Relaxed structures: Pnma Ca2Ge(100) on Pnma SrCaSi(100)

1 cell of Ca2Ge(100) on 1 of SrCaSi(100), with [010] along [010]; the film is strained by +1.8% and +1.2% in the plane and −1.2% along its normal. The learned potential PET-MAD placed the film on the substrate, for up to three pairs of terminations. DFT then relaxed up to 6 Å on each side of the interface, with the rest of the substrate held and the rest of the film rigid, and the same atoms of each slab alone.

The interface (36 Ca, 12 Ge, 12 Si and 12 Sr atoms), relaxed in r2SCAN+rVV10:
72
Lattice="4.911 0 0 0 9.1053 0 0 0 60.48" pbc="T T F"
Sr 1.228 7.402 7.416
Ca 1.222 3.647 8.048
Si 3.684 5.574 8.66
Si 1.226 0.948 9.237
Ca 3.684 8.548 9.812
Sr 3.685 2.92 10.769
Sr 1.229 6.197 11.143
Ca 1.227 0.663 12.223
Si 3.683 8.139 12.858
Si 1.228 3.587 13.13
Ca 3.683 5.227 13.819
Sr 3.683 1.633 14.838
Sr 1.228 7.472 15.184
Ca 1.228 3.878 16.203
Si 3.683 5.519 16.891
Si 1.228 0.966 17.164
Ca 3.683 8.431 17.852
Sr 3.683 2.92 18.871
Sr 1.228 6.186 19.217
Ca 1.228 0.674 20.236
Si 3.683 8.139 20.924
Si 1.228 3.587 21.197
Ca 3.683 5.227 21.885
Sr 3.683 1.633 22.904
Sr 1.228 7.472 23.25
Ca 1.228 3.878 24.269
Si 3.683 5.519 24.957
Si 1.228 0.966 25.23
Ca 3.683 8.437 25.907
Sr 3.683 2.926 26.905
Sr 1.226 6.201 27.239
Ca 1.226 0.683 28.303
Si 3.682 8.132 28.977
Si 1.226 3.614 29.18
Ca 3.681 5.249 29.882
Sr 3.681 1.662 30.846
Ca 1.227 7.492 31.127
Ca 1.225 3.871 32.248
Ge 3.68 5.484 32.921
Ge 1.225 0.899 32.982
Ca 3.68 8.397 33.673
Ca 3.68 2.905 34.687
Ca 1.224 6.191 34.938
Ca 1.224 0.687 36.008
Ge 1.225 3.623 36.693
Ge 3.68 8.172 36.708
Ca 3.678 5.237 37.391
Ca 3.679 1.645 38.434
Ca 1.227 7.462 38.699
Ca 1.224 3.867 39.742
Ge 3.679 5.477 40.434
Ge 1.225 0.926 40.457
Ca 3.682 8.416 41.15
Ca 3.681 2.905 42.195
Ca 1.222 6.192 42.458
Ca 1.225 0.681 43.502
Ge 1.225 3.623 44.214
Ge 3.681 8.178 44.202
Ca 3.678 5.237 44.912
Ca 3.679 1.645 45.955
Ca 1.227 7.462 46.22
Ca 1.224 3.867 47.264
Ge 1.225 0.926 47.978
Ge 3.679 5.477 47.955
Ca 3.682 8.406 48.621
Ca 3.684 2.9 49.718
Ca 1.225 6.184 50.069
Ca 1.228 0.519 50.969
Ge 3.684 8.168 51.594
Ge 1.219 3.496 52.023
Ca 3.672 5.431 52.602
Ca 3.677 1.739 53.132

The strained slab of Pnma Ca2Ge(100) alone (24 Ca and 12 Ge atoms), relaxed in r2SCAN+rVV10:
36
Lattice="4.911 0 0 0 9.1053 0 0 0 35.84" pbc="T T F"
Ca 1.223 7.323 7.108
Ca 1.225 3.639 7.615
Ge 3.679 5.585 8.245
Ge 1.223 0.897 8.653
Ca 3.679 8.553 9.269
Ca 3.681 2.918 10.152
Ca 1.224 6.182 10.526
Ca 1.224 0.691 11.619
Ge 1.224 3.619 12.272
Ge 3.679 8.144 12.313
Ca 3.677 5.234 12.97
Ca 3.678 1.641 14.013
Ca 1.227 7.458 14.278
Ca 1.224 3.864 15.322
Ge 1.224 0.923 16.036
Ge 3.679 5.473 16.013
Ca 3.681 8.412 16.73
Ca 3.681 2.901 17.774
Ca 1.222 6.189 18.037
Ca 1.224 0.677 19.081
Ge 1.224 3.619 19.793
Ge 3.681 8.175 19.781
Ca 3.677 5.234 20.491
Ca 3.678 1.641 21.535
Ca 1.227 7.458 21.8
Ca 1.224 3.864 22.843
Ge 3.679 5.473 23.534
Ge 1.224 0.923 23.558
Ca 3.681 8.402 24.2
Ca 3.683 2.897 25.297
Ca 1.224 6.18 25.649
Ca 1.227 0.516 26.549
Ge 3.683 8.165 27.173
Ge 1.218 3.493 27.603
Ca 3.671 5.428 28.181
Ca 3.677 1.736 28.711
